Relaxed structures from a DFT study of interstitial F in amorphous Ga-Zn oxide (Ga:Zn = 1:1)

They can include metastable forms and reference structures, such as a clean host or a free molecule. Learned potentials proposed many of the starting structures, and made any amorphous part.

A periodic cell (FGa36O90Zn36, charge -1), relaxed in r2SCAN:
163
Lattice="12.613 0 0 0 12.613 0 0 0 12.613" pbc="T T T"
O 4.395 5.891 0.043
O 10.021 0.819 0.07
O 4.415 8.818 0.168
Zn 5.679 7.342 0.445
O 8.274 11.09 0.378
O 12.584 7.462 0.604
O 6.348 1.192 0.795
Zn 6.669 3.123 0.825
O 6.981 8.688 1.011
Zn 9.072 5.151 1.121
O 2.514 10.504 1.054
O 0.779 3.155 1.221
Zn 3.826 2.165 1.272
O 3.857 0.197 1.386
O 11.091 5.125 1.375
Zn 8.938 8.44 1.361
Zn 0.248 1.323 1.549
Zn 9.282 1.859 1.545
O 8.338 3.485 1.611
Ga 3.482 9.131 1.747
Ga 12.111 11.022 1.744
Ga 4.403 5.28 1.795
O 5.184 3.6 2.021
Ga 5.57 0.094 2.098
Ga 8.666 11.436 2.231
O 11.148 2.008 2.342
O 5.718 6.487 2.272
Ga 0.512 7.865 2.308
O 0.647 12.324 2.331
O 2.727 5.253 2.39
O 8.785 6.691 2.368
O 10.553 11.673 2.441
Zn 2.471 11.843 2.521
Ga 1.881 3.711 2.618
Ga 11.563 3.768 2.56
O 2.305 8.013 2.634
O 6.703 11.37 2.559
O 12.432 9.525 2.821
O 8.615 0.597 2.923
Zn 6.564 9.463 2.893
O 8.767 9.646 2.911
O 2.834 2.207 2.957
O 4.661 9.318 3.161
Zn 10.484 6.293 3.422
Ga 7.174 6.7 3.36
O 12.397 6.696 3.544
Zn 10.558 0.606 3.624
O 5.327 0.97 3.74
O 0.428 3.935 3.733
Zn 5.966 3.677 3.799
O 10.366 4.34 3.908
Zn 7.238 0.818 4.238
O 2.992 11.269 4.269
O 7.11 8.238 4.416
Ga 3.828 1.83 4.494
O 7.021 5.277 4.5
Zn 2.524 7.741 4.526
Zn 8.638 4.018 4.643
Ga 9.043 8.97 4.638
Ga 12.387 10.022 4.63
Ga 0.593 5.517 4.727
O 7.333 2.666 4.844
Ga 4.276 10.122 4.778
O 9.78 7.282 4.931
O 10.626 9.994 5.082
O 4.542 3.448 5.174
O 2.253 5.997 5.222
O 0.132 11.731 5.199
O 10.423 1.553 5.375
O 0.902 8.823 5.437
O 2.582 1.222 5.612
Zn 11.111 3.4 5.699
Zn 1.984 12.06 5.697
O 5.7 10.624 5.786
O 3.585 8.751 5.9
O 7.767 12.532 5.905
Zn 3.402 4.779 6.14
O 12.282 4.862 6.167
Zn 11.963 0.397 6.316
Zn 6.489 5.786 6.317
Zn 6.706 8.924 6.328
O 8.47 9.659 6.316
Zn 6.128 2.694 6.422
O 9.489 4.562 6.438
Ga 9.534 6.428 6.513
Ga 9.146 0.888 6.611
Ga 1.967 9.272 6.839
Ga 10.034 10.448 6.763
Ga 6.178 12.09 6.779
O 5.286 1.099 6.935
O 7.871 6.88 7.093
O 0.099 1.851 7.195
Zn 2.073 1.947 7.292
O 4.67 5.934 7.277
O 10.324 12.209 7.303
O 2.093 10.983 7.409
O 2.458 3.812 7.502
O 6.684 4.191 7.458
O 10.934 6.802 7.724
Zn 4.194 7.828 7.782
O 8.506 1.967 7.888
Ga 12.06 5.33 7.896
Zn 8.552 3.902 7.989
O 5.977 8.568 8.072
O 2.24 8.073 8.178
O 10.988 9.824 8.168
O 2.934 0.731 8.636
Ga 5.276 4.752 8.637
O 5.835 11.884 8.6
Ga 4.763 0.966 8.774
O 11.212 3.958 8.76
Zn 7.328 7.391 8.906
Ga 10.834 8.198 8.931
Zn 12.267 2.153 8.997
O 0.86 5.765 8.99
O 4.843 2.993 9.062
Ga 2.061 11.806 9.084
Ga 2.038 4.295 9.174
Zn 11.136 11.682 9.165
Zn 5.919 10.132 9.336
Ga 1.221 7.492 9.583
O 0.322 12.123 9.584
Zn 8.841 1.695 9.728
O 6.412 5.801 9.716
O 9.147 7.86 9.665
F 4.128 9.377 9.652
O 10.756 1.244 9.918
O 1.156 2.949 10.066
O 8.771 3.872 10.069
O 12.258 8.291 10.112
O 3.506 4.877 10.168
Ga 10.61 4.254 10.462
O 9.881 11.121 10.507
O 4.8 1.1 10.706
O 7.024 9.45 10.775
Zn 8.945 9.511 10.774
O 7.818 0.579 10.886
Ga 4.444 3.005 10.893
Ga 7.291 4.741 10.93
O 2.476 11.121 10.853
O 2.316 7.527 11.043
O 11.017 5.901 11.171
Zn 3.172 9.248 11.342
Zn 9.393 6.921 11.409
Zn 0.669 11.787 11.506
Ga 11.338 1.528 11.647
O 6.118 3.519 11.616
Ga 6.191 0.493 11.698
Ga 2.885 5.882 11.652
O 11.482 3.337 11.774
Ga 9.106 12.163 11.754
Ga 1.23 3.077 11.953
O 1.239 5.055 12.021
Zn 11.832 8.845 12.015
O 0.453 1.092 12.148
O 5.508 11.436 12.13
O 3.151 2.901 12.231
O 8.039 5.827 12.196
O 9.88 8.554 12.33
Zn 3.575 11.643 12.42
Ga 6.662 10.081 12.472
Ga 12.216 5.734 12.61
O 12.204 10.637 12.579

A periodic cell (FGa36O90Zn36, charge -1), relaxed in HSE06:
163
Lattice="12.613 0 0 0 12.613 0 0 0 12.613" pbc="T T T"
O 4.385 5.898 0.036
O 10.046 0.818 0.068
O 4.346 8.81 0.189
O 8.299 11.104 0.386
Zn 5.631 7.38 0.46
O 12.58 7.452 0.614
O 6.34 1.202 0.798
Zn 6.67 3.13 0.824
O 6.958 8.713 1.004
Zn 9.075 5.144 1.116
O 2.502 10.523 1.084
O 0.795 3.149 1.207
Zn 3.837 2.164 1.273
O 3.865 0.2 1.4
O 11.097 5.12 1.369
Zn 8.913 8.435 1.354
Zn 0.236 1.325 1.534
Zn 9.29 1.851 1.542
O 8.347 3.476 1.593
Ga 4.402 5.286 1.78
Ga 3.448 9.141 1.771
Ga 12.117 11.019 1.758
O 5.187 3.615 2.014
Ga 5.576 0.099 2.1
Ga 8.679 11.436 2.241
O 11.152 2.017 2.345
O 5.709 6.496 2.265
Ga 0.499 7.863 2.315
O 0.636 12.335 2.334
O 2.736 5.248 2.388
O 8.773 6.688 2.362
O 10.559 11.667 2.452
Zn 2.462 11.866 2.535
Ga 1.878 3.718 2.605
Ga 11.555 3.774 2.556
O 6.715 11.384 2.56
O 2.284 8.016 2.654
O 12.434 9.525 2.833
O 8.627 0.595 2.927
Zn 6.549 9.481 2.888
O 8.771 9.646 2.905
O 2.837 2.223 2.955
O 4.646 9.335 3.165
Zn 10.471 6.295 3.421
Ga 7.162 6.71 3.35
Zn 10.568 0.611 3.622
O 12.383 6.697 3.551
O 5.328 0.979 3.736
O 0.422 3.945 3.711
Zn 5.947 3.685 3.8
O 10.35 4.339 3.896
Zn 7.245 0.829 4.236
O 2.981 11.266 4.277
O 7.103 8.246 4.399
Ga 3.824 1.833 4.485
O 7.002 5.291 4.489
Zn 2.501 7.741 4.548
Zn 8.611 4.042 4.634
Ga 9.038 8.968 4.627
Ga 12.388 10.019 4.639
Ga 0.582 5.511 4.721
O 7.321 2.677 4.835
Ga 4.264 10.127 4.783
O 9.759 7.278 4.925
O 10.63 9.968 5.087
O 4.532 3.447 5.171
O 2.237 5.986 5.216
O 0.124 11.725 5.207
O 10.428 1.549 5.388
O 0.899 8.83 5.46
O 2.606 1.211 5.617
Zn 11.069 3.42 5.668
Zn 1.977 12.06 5.702
O 5.683 10.641 5.788
O 3.578 8.758 5.904
O 7.757 12.547 5.91
Zn 3.388 4.779 6.148
O 12.275 4.846 6.156
Zn 11.954 0.392 6.328
Zn 6.489 5.78 6.319
Zn 6.701 8.954 6.318
O 8.466 9.672 6.291
Zn 6.108 2.699 6.407
O 9.474 4.568 6.428
Ga 9.528 6.429 6.507
Ga 9.147 0.877 6.616
Ga 10.032 10.437 6.754
Ga 6.174 12.098 6.783
Ga 1.969 9.28 6.851
O 5.295 1.103 6.959
O 7.871 6.876 7.084
O 0.145 1.789 7.235
Zn 2.103 1.932 7.302
O 4.67 5.928 7.28
O 10.317 12.192 7.297
O 2.093 10.984 7.423
O 2.461 3.803 7.511
O 6.674 4.186 7.455
O 10.931 6.794 7.71
Zn 4.194 7.82 7.776
O 8.525 1.957 7.892
Ga 12.059 5.324 7.881
Zn 8.54 3.887 7.977
O 5.98 8.567 8.06
O 2.24 8.081 8.184
O 10.966 9.81 8.163
Ga 5.276 4.752 8.639
O 5.846 11.881 8.599
O 2.951 0.714 8.661
Ga 4.774 0.956 8.786
O 11.218 3.965 8.757
Zn 7.328 7.384 8.89
Ga 10.835 8.185 8.919
Zn 12.266 2.171 8.998
O 0.863 5.763 8.961
O 4.838 3.002 9.069
Ga 2.063 11.8 9.1
Ga 2.042 4.297 9.175
Zn 11.141 11.663 9.161
Zn 5.92 10.125 9.33
Ga 1.211 7.482 9.571
O 0.326 12.065 9.606
Zn 8.852 1.693 9.733
O 6.423 5.793 9.708
O 9.15 7.857 9.653
F 4.148 9.349 9.67
O 10.768 1.245 9.919
O 1.157 2.963 10.074
O 8.779 3.873 10.056
O 12.251 8.28 10.099
O 3.5 4.891 10.161
Ga 10.613 4.254 10.456
O 9.889 11.122 10.512
O 4.841 1.111 10.702
O 7.043 9.487 10.775
Zn 8.96 9.507 10.762
O 7.836 0.581 10.906
Ga 4.466 3.004 10.894
Ga 7.306 4.741 10.92
O 2.494 11.115 10.867
O 2.291 7.517 11.034
O 11.034 5.893 11.165
Zn 3.15 9.232 11.334
Zn 9.418 6.92 11.392
Zn 0.679 11.771 11.523
Ga 11.35 1.534 11.639
O 6.131 3.533 11.613
Ga 2.882 5.884 11.643
Ga 6.208 0.493 11.709
O 11.468 3.337 11.768
Ga 9.131 12.167 11.757
Ga 1.256 3.075 11.952
O 1.247 5.051 12.027
Zn 11.828 8.835 12.021
O 0.457 1.091 12.141
O 3.17 2.893 12.221
O 8.079 5.81 12.173
O 5.525 11.444 12.162
O 9.872 8.549 12.328
Zn 3.59 11.62 12.45
Ga 6.71 10.115 12.468
Ga 12.223 5.725 12.607
O 12.215 10.621 12.599
